Relaxed crystal structures

GeO2 (Pnnm), relaxed in r2SCAN+rVV10:
{"group": "Pnnm", "cell": {"a": 4.536, "b": 14.142, "c": 2.864}, "sites": [["Ge", "2a", 0, 0, 0], ["Ge", "4g", 0.0654, 0.1751, 0.5], ["O", "4g", 0.3631, 0.2666, 0.5], ["O", "4g", 0.2472, 0.1095, 0], ["O", "4g", 0.8125, 0.0651, 0.5]]}

GeO2 (P2/m), relaxed in r2SCAN+rVV10:
{"group": "P2/m", "cell": {"a": 6.18, "b": 2.913, "c": 10.788, "beta": 102.45}, "sites": [["Ge", "2m", 0.3071, 0, 0.1388], ["Ge", "2n", 0.8106, 0.5, 0.1552], ["Ge", "2n", 0.1886, 0.5, 0.3892], ["O", "2m", 0.615, 0, 0.1564], ["O", "2m", 1.002, 0, 0.1363], ["O", "2n", 0.2774, 0.5, 0.0283], ["O", "2n", 0.339, 0.5, 0.261], ["O", "2n", 0.9075, 0.5, 0.3264], ["O", "2m", 0.2725, 0, 0.4748]]}

Ge2SiO6 (P2/m), relaxed in r2SCAN+rVV10:
{"group": "P2/m", "cell": {"a": 6.204, "b": 2.862, "c": 10.055, "beta": 102.89}, "sites": [["Ge", "2m", 0.3121, 0, 0.1501], ["Ge", "2n", 0.8187, 0.5, 0.1683], ["Si", "2n", 0.2028, 0.5, 0.4129], ["O", "2m", 0.6244, 0, 0.1769], ["O", "2m", 0.0032, 0, 0.14], ["O", "2n", 0.288, 0.5, 0.0312], ["O", "2n", 0.3357, 0.5, 0.2813], ["O", "2n", 0.9413, 0.5, 0.3505], ["O", "2m", 0.2812, 0, 0.4849]]}

Ge2SiO6 (C2/m), relaxed in r2SCAN+rVV10:
{"group": "C2/m", "cell": {"a": 21.376, "b": 2.859, "c": 6.161, "beta": 104.04}, "sites": [["Ge", "4i", 0.0705, 0, 0.3173], ["Ge", "4i", 0.5802, 0, 0.8255], ["Si", "4i", 0.6949, 0, 0.2184], ["O", "4i", 0.0838, 0, 0.6305], ["O", "4i", 0.066, 0, 0.0086], ["O", "4i", 0.5145, 0, 0.2893], ["O", "4i", 0.6332, 0, 0.3473], ["O", "4i", 0.6659, 0, 0.9533], ["O", "4i", 0.231, 0, 0.2958]]}

Ge2SiO6 (Pmc21), relaxed in r2SCAN+rVV10:
{"group": "Pmc2_1", "cell": {"a": 2.862, "b": 10.716, "c": 6.152}, "sites": [["Ge", "2a", 0, 0.1379, 0.258], ["Ge", "2b", 0.5, 0.1544, 0.7612], ["Si", "2b", 0.5, 0.3771, 0.051], ["O", "2a", 0, 0.1549, 0.5612], ["O", "2a", 0, 0.1328, 0.9551], ["O", "2b", 0.5, 0.0296, 0.2614], ["O", "2b", 0.5, 0.2604, 0.2387], ["O", "2b", 0.5, 0.3209, 0.8097], ["O", "2a", 0, 0.4473, 0.0986]]}

Ge2SiO6 (Cmc21), relaxed in r2SCAN+rVV10:
{"group": "Cmc2_1", "cell": {"a": 2.863, "b": 21.946, "c": 6.141}, "sites": [["Ge", "4a", 0, 0.0674, 0.258], ["Ge", "4a", 0, 0.5752, 0.7613], ["Si", "4a", 0, 0.6844, 0.0505], ["O", "4a", 0, 0.0756, 0.5612], ["O", "4a", 0, 0.0647, 0.9552], ["O", "4a", 0, 0.5146, 0.2615], ["O", "4a", 0, 0.6274, 0.2386], ["O", "4a", 0, 0.6565, 0.8096], ["O", "4a", 0, 0.2189, 0.0978]]}

Ge2SiO6 (Cm), relaxed in r2SCAN+rVV10:
{"group": "Cm", "cell": {"a": 22.204, "b": 2.865, "c": 6.142, "beta": 94.21}, "sites": [["Ge", "2a", 0.0674, 0, 0.269], ["Ge", "2a", 0.5753, 0, 0.7741], ["Ge", "2a", 0.9339, 0, 0.7337], ["Ge", "2a", 0.4261, 0, 0.2353], ["Si", "2a", 0.6831, 0, 0.0927], ["Si", "2a", 0.3177, 0, 0.4958], ["O", "2a", 0.0757, 0, 0.5743], ["O", "2a", 0.0652, 0, 0.9655], ["O", "2a", 0.5151, 0, 0.2583], ["O", "2a", 0.6268, 0, 0.2655], ["O", "2a", 0.6561, 0, 0.8438], ["O", "2a", 0.2173, 0, 0.1496], ["O", "2a", 0.9258, 0, 0.035], ["O", "2a", 0.9369, 0, 0.4318], ["O", "2a", 0.4864, 0, 0.7515], ["O", "2a", 0.3746, 0, 0.6982], ["O", "2a", 0.3458, 0, 0.2628], ["O", "2a", 0.7838, 0, 0.5358]]}

Ge2SiO6 (C2), relaxed in r2SCAN+rVV10:
{"group": "C2", "cell": {"a": 8.408, "b": 4.964, "c": 5.546, "beta": 89.8}, "sites": [["Si", "2a", 0, 0.457, 0], ["Ge", "4c", 0.2258, 0.7778, 0.6708], ["O", "4c", 0.147, 0.2678, 0.0822], ["O", "4c", 0.0461, 0.6443, 0.7691], ["O", "4c", 0.3104, 0.6037, 0.4293]]}
